Relaxed structures: Fm-3m Pt(111) on P-3m1 Pr2O2S(0001)

9 cells of Pt(111) on 4 of Pr2O2S(0001), with [01-1] along [11-20]; the film is strained by −4.2% and −4.2% in the plane and +5.7% along its normal. The learned potential PET-MAD placed the film on the substrate, for up to three pairs of terminations. DFT then relaxed up to 6 Å on each side of the interface, with the rest of the substrate held and the rest of the film rigid, and the same atoms of each slab alone.

The interface (O24Pr24Pt54S12), relaxed in r2SCAN+rVV10:
114
Lattice="7.9938 0 0 -3.9969 6.9228 0 0 0 48" pbc="T T F"
O -0.005 2.304 7.278
O 3.992 2.304 7.278
O -2.003 5.766 7.278
O 1.994 5.766 7.278
Pr 1.993 1.151 7.864
Pr 5.99 1.151 7.864
Pr -0.006 4.613 7.864
Pr 3.991 4.613 7.864
S 3.992 0.001 9.846
S 7.989 0.001 9.846
S 1.994 3.462 9.846
S 5.991 3.462 9.846
Pr -0.006 2.305 11.814
Pr 3.991 2.305 11.814
Pr -2.005 5.766 11.814
Pr 1.992 5.766 11.814
O 1.998 1.154 12.466
O 5.995 1.154 12.466
O 0 4.615 12.466
O 3.997 4.615 12.466
O 0 2.308 14.24
O 3.997 2.308 14.24
O -1.999 5.769 14.24
O 1.998 5.769 14.24
Pr 1.998 1.154 14.863
Pr 5.995 1.154 14.863
Pr 0 4.615 14.863
Pr 3.997 4.615 14.863
S 0 0 16.785
S 3.997 0 16.785
S -1.999 3.461 16.785
S 1.998 3.461 16.785
Pr 0 2.308 18.708
Pr 3.997 2.308 18.708
Pr -1.999 5.769 18.708
Pr 1.998 5.769 18.708
O 1.998 1.154 19.331
O 5.995 1.154 19.331
O 0 4.615 19.331
O 3.997 4.615 19.331
O 0 2.308 21.104
O 3.997 2.308 21.104
O -1.999 5.769 21.104
O 1.998 5.769 21.104
Pr 1.999 1.153 21.729
Pr 5.996 1.156 21.731
Pr -0.003 4.614 21.73
Pr 4 4.614 21.73
S 2.004 3.45 23.63
S -3.981 6.922 23.631
S -0.003 6.92 23.634
S -1.995 3.464 23.724
Pr 2.013 5.762 25.384
Pr 0.036 2.29 25.645
Pr 3.98 2.283 25.663
Pr -1.982 5.791 25.678
O 2.006 1.147 25.872
O 6.002 1.075 26.133
O 3.939 4.638 26.164
O 0.098 4.652 26.179
Pt 6.011 0.383 28.127
Pt 0.635 4.94 28.218
Pt 3.364 4.946 28.173
Pt 0.686 0.349 28.503
Pt 3.342 0.36 28.513
Pt 2.013 2.646 28.491
Pt -0.666 2.658 28.603
Pt -1.993 4.974 28.637
Pt 4.681 2.655 28.682
Pt 2.147 5.922 30.373
Pt 0.815 3.615 30.872
Pt 3.447 3.636 30.934
Pt -0.504 5.899 30.93
Pt 4.836 1.248 31.01
Pt -0.52 1.27 30.963
Pt 2.152 1.298 30.961
Pt -1.857 3.584 31.028
Pt -3.19 5.914 30.964
Pt -0.03 4.741 33.324
Pt 2.622 4.758 33.268
Pt -0.043 0.131 33.361
Pt 2.629 0.129 33.364
Pt 5.298 0.115 33.359
Pt -1.368 2.43 33.399
Pt 1.299 2.446 33.355
Pt 3.957 2.44 33.368
Pt -2.71 4.749 33.382
Pt 1.767 1.282 35.782
Pt 4.432 1.282 35.782
Pt 7.096 1.282 35.782
Pt 0.435 3.59 35.782
Pt 3.099 3.59 35.782
Pt 5.764 3.59 35.782
Pt -0.897 5.897 35.782
Pt 1.767 5.897 35.782
Pt 4.432 5.897 35.782
Pt 0.439 2.048 38.171
Pt 3.104 2.048 38.171
Pt 5.768 2.048 38.171
Pt -0.893 4.356 38.171
Pt 1.771 4.356 38.171
Pt 4.436 4.356 38.171
Pt -2.225 6.663 38.171
Pt 0.439 6.663 38.171
Pt 3.104 6.663 38.171
Pt 0.436 0.508 40.613
Pt 3.101 0.508 40.613
Pt 5.765 0.508 40.613
Pt -0.896 2.815 40.613
Pt 1.768 2.815 40.613
Pt 4.433 2.815 40.613
Pt -2.228 5.123 40.613
Pt 0.436 5.123 40.613
Pt 3.101 5.123 40.613

The strained slab of Fm-3m Pt(111) alone (Pt54), relaxed in r2SCAN+rVV10:
54
Lattice="7.9938 0 0 -3.9969 6.9228 0 0 0 25.6" pbc="T T F"
Pt 1.867 0.628 6.594
Pt 4.531 0.628 6.594
Pt 7.196 0.628 6.594
Pt 0.534 2.936 6.594
Pt 3.199 2.936 6.594
Pt 5.864 2.936 6.594
Pt -0.798 5.243 6.594
Pt 1.867 5.243 6.594
Pt 4.531 5.243 6.594
Pt 1.86 0.768 9.188
Pt 4.525 0.768 9.188
Pt 7.19 0.768 9.188
Pt 0.528 3.076 9.188
Pt 3.193 3.076 9.188
Pt 5.857 3.076 9.188
Pt -0.804 5.384 9.188
Pt 1.86 5.384 9.188
Pt 4.525 5.384 9.188
Pt 0.563 0.878 11.602
Pt 3.227 0.878 11.602
Pt 5.892 0.878 11.602
Pt -0.77 3.186 11.602
Pt 1.895 3.186 11.602
Pt 4.56 3.186 11.602
Pt -2.102 5.493 11.602
Pt 0.563 5.493 11.602
Pt 3.227 5.493 11.602
Pt 1.878 1.09 14.02
Pt 4.542 1.09 14.02
Pt 7.207 1.09 14.02
Pt 0.545 3.397 14.02
Pt 3.21 3.397 14.02
Pt 5.874 3.397 14.02
Pt -0.787 5.705 14.02
Pt 1.878 5.705 14.02
Pt 4.542 5.705 14.02
Pt 0.55 1.856 16.409
Pt 3.214 1.856 16.409
Pt 5.879 1.856 16.409
Pt -0.783 4.163 16.409
Pt 1.882 4.163 16.409
Pt 4.546 4.163 16.409
Pt -2.115 6.471 16.409
Pt 0.55 6.471 16.409
Pt 3.214 6.471 16.409
Pt 0.547 0.315 18.851
Pt 3.211 0.315 18.851
Pt 5.876 0.315 18.851
Pt -0.786 2.623 18.851
Pt 1.879 2.623 18.851
Pt 4.543 2.623 18.851
Pt -2.118 4.931 18.851
Pt 0.547 4.931 18.851
Pt 3.211 4.931 18.851
